Relaxed point defects in Ca3GeO (R-3m)

Each is one defect in a periodic cell, named by the atoms that it adds and removes. Nearby atoms may have rearranged, and its site needn't be the most stable one. Unless it was free, the lattice is the bulk crystal's, which may come from another functional.

One interstitial H atom (Ca36Ge12HO12, charge +1), loosely relaxed in r2SCAN:
61
Lattice="-6.6554 -3.8425 8.2471 0 7.685 8.2471 -6.6554 3.8425 -8.2471" pbc="T T T"
Ca -4.984 2.824 -5.509
Ca -8.343 2.864 -5.519
Ca -6.757 5.799 -5.511
Ge -6.654 3.872 -2.836
O -10 1.928 -1.279
O -3.341 1.92 -1.28
O -6.667 7.69 -1.281
Ge -13.294 0.027 0.02
Ge -6.67 0.009 0
Ca -8.302 2.884 -0.035
Ca -4.998 2.888 -0.007
Ca -1.702 2.891 0.011
Ge -9.998 5.734 0.015
Ca -6.657 5.767 -0.006
Ge -3.341 5.767 -0.013
Ca -5.004 8.635 0.007
O -6.658 3.849 1.269
H -11.164 2.624 2.359
Ca -8.32 -1.046 2.718
Ca -4.966 -0.97 2.732
Ca -6.579 1.971 2.726
Ca -8.266 4.827 2.738
Ca -5.01 4.803 2.734
Ca -1.66 4.798 2.744
Ca -11.733 4.885 2.722
Ca -9.967 7.724 2.734
Ca -3.336 7.708 2.74
Ge -3.332 1.928 2.796
Ge -6.658 7.68 2.795
Ge -9.818 1.811 2.872
O -3.333 -1.915 4.119
O -6.652 3.856 4.117
O -3.331 9.601 4.117
Ge -6.706 0.047 5.396
Ge -9.994 5.771 5.418
Ca -10.009 -0.046 5.525
Ca -3.329 -0.025 5.49
Ca -11.691 2.915 5.519
Ca -8.302 2.929 5.509
Ca -5.021 2.912 5.507
Ca -1.658 2.912 5.508
Ca -6.651 5.74 5.51
Ge -3.328 5.78 5.458
Ca -8.346 8.669 5.489
Ca -4.977 8.658 5.502
O -6.663 3.85 6.966
Ca -5.046 -0.938 8.183
Ca -6.7 1.926 8.228
Ca -8.336 4.792 8.235
Ca -1.675 4.803 8.246
Ca -9.983 7.649 8.19
Ca -3.341 7.679 8.236
Ca -5.007 4.794 8.262
O -6.683 0.014 9.512
O -9.99 5.757 9.515
O -3.334 5.764 9.521
Ge -6.671 3.833 11.045
O -6.653 0.004 12.36
Ca -4.979 4.813 13.722
Ca -6.678 1.893 13.762
Ca -8.356 4.824 13.757

One interstitial H atom (Ca36Ge12HO12, atomic moments summing to 0.4 μB), loosely relaxed in r2SCAN:
61
Lattice="-6.6554 -3.8425 8.2471 0 7.685 8.2471 -6.6554 3.8425 -8.2471" pbc="T T T"
Ca -8.338 2.866 -5.484
Ca -4.968 2.857 -5.515
Ca -6.663 5.797 -5.521
O -9.984 1.921 -4.112
Ge -6.662 3.856 -2.814
O -9.98 1.923 -1.278
O -3.327 1.924 -1.279
O -6.657 7.69 -1.279
Ca -9.982 0.004 0.001
Ge -6.652 0.002 -0.002
Ge -0.004 0.001 -0.005
Ca -11.639 2.88 0
Ca -8.321 2.883 0.001
Ca -4.994 2.899 -0.026
Ca -6.652 5.765 -0.013
Ca -8.303 8.649 0.037
Ca -3.326 0.031 0.055
O -6.655 3.845 1.26
Ca -8.337 -0.983 2.733
Ca -6.643 1.955 2.728
Ca -11.67 4.79 2.732
Ca -8.287 4.791 2.732
Ca -5.009 4.791 2.716
Ca -1.634 4.786 2.71
Ca -3.327 7.716 2.722
Ca -4.967 -0.976 2.763
Ge -9.984 1.91 2.783
Ge -3.327 1.918 2.815
Ca -9.98 7.715 2.759
Ge -6.648 7.67 2.811
H -3.334 5.745 3.461
O -6.652 3.845 4.115
Ge -6.653 0.014 5.432
Ge -9.984 5.78 5.434
Ca -9.988 -0.021 5.482
Ca -3.334 -0.027 5.513
Ca -11.668 2.892 5.487
Ca -8.304 2.894 5.488
Ca -5.027 2.896 5.509
Ca -1.633 2.894 5.511
Ca -6.669 5.729 5.503
Ca -8.344 8.661 5.511
Ca -4.97 8.672 5.513
Ge -3.329 5.782 5.6
O -6.652 3.848 6.967
Ge -9.984 1.923 8.146
Ca -8.312 -0.941 8.216
Ca -6.653 1.924 8.234
Ge -3.327 1.929 8.242
Ca -11.634 4.802 8.221
Ca -8.326 4.802 8.227
Ca -5.004 4.807 8.283
O -6.65 0.001 9.503
O -9.982 5.763 9.51
O -3.327 5.768 9.55
Ge -6.661 3.828 11.057
O -6.658 0.001 12.362
O -9.983 5.762 12.364
Ca -6.646 1.884 13.75
Ca -8.348 4.83 13.758
Ca -4.974 4.821 13.762

One interstitial H atom (Ca99Ge33HO33, charge -1), relaxed in r2SCAN:
166
Lattice="9.9831 9.6062 -8.2471 13.3108 -3.8425 8.2471 0 -3.8425 -16.4942" pbc="T T T"
Ca 11.678 4.793 -22.01
O 13.317 3.842 -20.629
Ge 10.011 5.756 -19.32
Ca 8.291 2.89 -19.227
Ca 11.675 2.9 -19.248
Ca 14.955 2.893 -19.25
O 13.315 3.843 -17.785
Ge 0.022 -3.832 -16.485
Ca 4.996 -0.95 -16.509
Ca 8.318 -0.946 -16.513
Ca 6.654 1.945 -16.472
Ge 9.983 1.923 -16.504
Ca 13.312 1.925 -16.504
Ge 16.619 1.93 -16.484
Ca 19.966 1.909 -16.48
Ca 8.318 4.829 -16.521
Ca 11.651 4.807 -16.504
Ca 14.979 4.803 -16.513
O 6.657 0.003 -15.223
O 13.306 0.001 -15.225
O 19.966 -0.002 -15.171
O 9.993 5.763 -15.237
Ca 4.971 -4.817 -13.763
Ca 6.663 -1.892 -13.768
Ca 13.3 -1.893 -13.764
Ca 5.014 0.941 -13.755
Ca 8.294 0.947 -13.755
Ca 11.668 0.95 -13.765
Ca 14.944 0.95 -13.762
Ca 9.977 3.882 -13.762
Ca 16.631 3.873 -13.772
Ca 11.607 6.72 -13.758
Ge 3.336 -1.914 -13.703
Ge 9.979 -1.916 -13.703
Ge 16.628 -1.929 -13.69
Ca 18.324 0.939 -13.739
Ca 21.609 0.941 -13.738
Ge 6.653 3.832 -13.701
Ge 13.302 3.846 -13.703
Ge 19.964 3.851 -13.728
O 6.657 -0.002 -12.378
O 13.302 0 -12.383
O 19.967 -0.012 -12.36
O 9.994 5.758 -12.363
Ge 6.659 -3.839 -11.056
Ge 13.312 -3.842 -11.056
Ge 9.984 1.918 -11.052
Ge 16.617 1.909 -11.073
Ca 3.329 -3.871 -11
Ca 9.984 -3.874 -10.993
Ca 16.635 -3.872 -10.999
Ca 18.331 -0.952 -10.98
Ca 1.642 -0.937 -11.003
Ca 5.019 -0.947 -10.998
Ca 8.294 -0.946 -10.994
Ca 11.668 -0.944 -11
Ca 14.948 -0.944 -11.005
Ca 6.653 1.897 -10.996
Ca 13.307 1.894 -11
Ca 19.966 1.905 -11.004
Ca 8.34 4.836 -10.978
Ca 11.62 4.823 -10.991
Ca 15 4.821 -11.006
Ca 18.287 4.812 -11.025
Ca 9.955 7.652 -10.977
O 9.984 -5.765 -9.526
O 6.655 0.002 -9.534
O 13.306 0.001 -9.538
O 19.966 -0.004 -9.527
O 9.984 5.765 -9.517
O 16.631 5.77 -9.548
Ge 19.965 3.847 -8.522
Ca 8.322 -4.807 -8.254
Ca 11.648 -4.813 -8.253
Ca 14.976 -4.8 -8.26
Ge 3.332 -1.921 -8.261
Ca 6.654 -1.922 -8.263
Ge 9.982 -1.918 -8.26
Ca 13.304 -1.923 -8.266
Ge 16.638 -1.921 -8.259
Ca 4.986 0.957 -8.258
Ca 8.314 0.962 -8.251
Ca 11.643 0.964 -8.261
Ca 14.97 0.96 -8.256
Ca 18.304 0.99 -8.276
Ge 13.307 3.845 -8.259
Ca 16.655 3.839 -8.282
Ca 11.647 6.733 -8.255
Ca 14.981 6.722 -8.254
Ge 6.655 3.821 -8.231
Ca 9.981 3.847 -8.247
Ca 8.309 6.73 -8.232
O 6.653 -3.84 -6.986
O 13.312 -3.839 -6.985
O 3.324 1.92 -6.976
O 9.983 1.921 -6.977
O 16.627 1.919 -6.991
O 13.316 7.687 -6.979
H 19.964 3.845 -5.566
Ca 13.326 -5.734 -5.523
Ca 5.009 -2.896 -5.526
Ca 8.286 -2.886 -5.522
Ca 11.673 -2.895 -5.522
Ca 14.949 -2.884 -5.524
Ca 3.326 0.03 -5.514
Ge 6.65 -0.001 -5.454
Ca 9.99 0.03 -5.516
Ge 13.309 0.005 -5.46
Ca 16.653 0.038 -5.514
Ca 4.968 2.862 -5.514
Ca 8.343 2.865 -5.511
Ca 11.626 2.866 -5.515
Ca 15.01 2.873 -5.513
Ca 18.27 2.87 -5.515
Ca 21.655 2.866 -5.513
Ca 6.655 5.79 -5.492
Ca 13.314 5.794 -5.517
Ge 16.628 5.771 -5.46
Ca 19.969 5.8 -5.526
Ge 9.985 5.759 -5.443
O 6.643 -3.836 -4.148
O 13.322 -3.835 -4.147
O 3.327 1.92 -4.131
O 9.986 1.923 -4.134
O 16.626 1.915 -4.115
Ca 11.665 -4.797 -2.776
Ca 6.645 -1.952 -2.76
Ca 13.313 -1.95 -2.759
Ge 3.328 -1.918 -2.806
Ge 9.985 -1.895 -2.834
Ge 16.645 -1.923 -2.807
Ca 1.686 0.972 -2.751
Ca 11.622 0.974 -2.751
Ge 6.658 3.838 -2.805
Ca 9.987 3.815 -2.755
Ge 13.314 3.843 -2.807
Ca 4.965 0.977 -2.748
Ca 8.349 0.971 -2.75
Ca 15.004 0.976 -2.743
Ca 18.286 0.999 -2.732
Ca 16.658 3.807 -2.728
Ca 18.347 6.719 -2.736
Ge 19.969 3.839 -2.568
O 13.318 -3.834 -1.3
O 3.33 1.925 -1.287
O 9.985 1.929 -1.289
O 16.639 1.921 -1.27
Ca 13.294 -5.764 -0.031
Ca 8.333 -2.887 -0.041
Ca 11.627 -2.888 -0.043
Ca 14.963 -2.879 -0.002
Ca 3.334 0.005 -0.007
Ge 6.656 0.007 -0.016
Ca 9.983 0.014 -0.001
Ge 13.311 0.004 -0.01
Ca 16.643 0.001 -0.003
Ca 11.649 2.888 -0.016
Ca 14.978 2.884 -0.001
Ca 18.314 2.889 0.013
O 9.982 -1.907 1.251
Ca 8.346 -0.988 2.732
Ca 11.622 -0.989 2.732
Ca 14.999 -0.972 2.736
Ge 13.318 -3.836 2.789
O 9.984 -1.906 4.126
Ca 11.606 -2.884 5.512
